Relaxed point defects in Nd2GeS (C2/c)

Each is one defect in a periodic cell, named by the atoms that it adds and removes. Nearby atoms may have rearranged, and its site needn't be the most stable one. Unless it was free, the lattice is the bulk crystal's, which may come from another functional.

One Nd vacancy (Ge12Nd23S12), relaxed in r2SCAN+rVV10:
47
Lattice="0.0283 -8.3429 5.9328 0 16.6858 0 -12.4767 -16.6858 17.8089" pbc="T T T"
Nd -1.016 -5.249 4.445
Nd -1.077 -1.075 4.371
Nd -1.073 3.154 4.358
Nd -1.02 7.325 4.441
S -1.09 -9.451 7.388
Nd -3.072 -7.319 7.391
S -1.091 -5.159 7.368
Nd -3.125 -3.132 7.392
Ge -1.034 -1.043 7.36
Nd -3.113 1.05 7.375
Ge -1.001 3.15 7.352
Nd -3.142 5.206 7.393
S -3.101 -7.298 10.347
S -3.11 -11.479 10.36
Nd -5.195 -9.393 10.381
Nd -5.188 -5.22 10.368
Ge -3.112 -3.133 10.36
Nd -5.206 -1.045 10.386
S -7.246 1.035 10.424
Ge -3.106 1.069 10.354
Nd -5.2 3.131 10.37
Ge -5.209 -13.542 13.346
S -5.201 -5.226 13.346
Ge -5.21 -1.072 13.348
Nd -7.283 1.044 13.334
Nd -7.214 -11.546 13.36
S -5.225 -9.382 13.354
Nd -7.173 -7.251 13.374
Nd -7.303 -3.175 13.357
Nd -9.41 -0.986 16.194
Nd -9.388 -13.592 16.258
S -7.293 -11.465 16.301
Nd -9.332 -5.206 16.347
Ge -7.294 -15.659 16.35
Nd -9.318 -9.388 16.412
Ge -7.323 -3.086 16.351
Nd -11.456 -7.297 19.184
Ge -9.396 -13.651 19.292
Nd -11.523 -11.523 19.267
S -9.355 -9.407 19.285
S -9.354 -5.162 19.272
Nd -11.546 -3.123 19.254
Ge -10.111 -15.934 19.975
Ge -11.392 -15.654 22.08
S -11.402 -7.308 22.065
Ge -11.393 -19.799 22.207
S -11.414 -11.432 22.251

One S vacancy (Ge12Nd24S11), relaxed in r2SCAN+rVV10:
47
Lattice="0.0283 -8.3429 5.9328 0 16.6858 0 -12.4767 -16.6858 17.8089" pbc="T T T"
S -1.04 3.129 1.484
Ge -1.04 7.288 1.484
Ge -1.04 11.497 1.484
Nd -1.026 3.134 4.442
Nd -0.999 7.294 4.397
Nd -1.025 -5.209 4.459
S -3.121 -3.119 4.47
Nd -1.052 -1.049 4.504
S -3.122 1.034 4.467
Ge -3.109 5.216 4.486
Ge -3.106 9.391 4.476
Ge -5.189 -5.201 7.429
Nd -3.118 -3.128 7.429
Nd -3.123 1.041 7.425
S -5.202 3.111 7.426
Ge -5.171 7.28 7.433
Nd -3.133 -7.232 7.452
Nd -3.177 5.128 7.45
Nd -5.164 -9.391 10.397
Ge -7.278 -7.281 10.389
Nd -5.197 -5.208 10.401
S -7.278 -3.118 10.389
Nd -5.192 -1.046 10.392
S -7.278 1.034 10.389
Nd -5.198 3.128 10.394
Ge -7.278 5.197 10.389
Nd -7.272 -3.121 13.348
S -9.35 -1.03 13.346
Nd -7.272 1.033 13.349
Nd -7.256 -11.464 13.362
S -5.178 -9.373 13.364
Nd -7.256 -7.31 13.361
Nd -9.331 -13.551 16.309
Nd -9.336 -9.389 16.318
Nd -9.33 -5.215 16.316
Nd -9.364 -1.048 16.313
Ge -9.357 -17.749 19.277
Nd -11.395 -15.575 19.258
Ge -9.339 -13.544 19.281
Nd -11.41 -11.471 19.281
Nd -11.404 -7.302 19.285
S -9.326 -5.232 19.283
Nd -11.351 -3.215 19.259
Ge -11.419 -19.812 22.224
Ge -11.422 -15.638 22.234
S -11.407 -11.462 22.24
S -11.406 -7.309 22.242
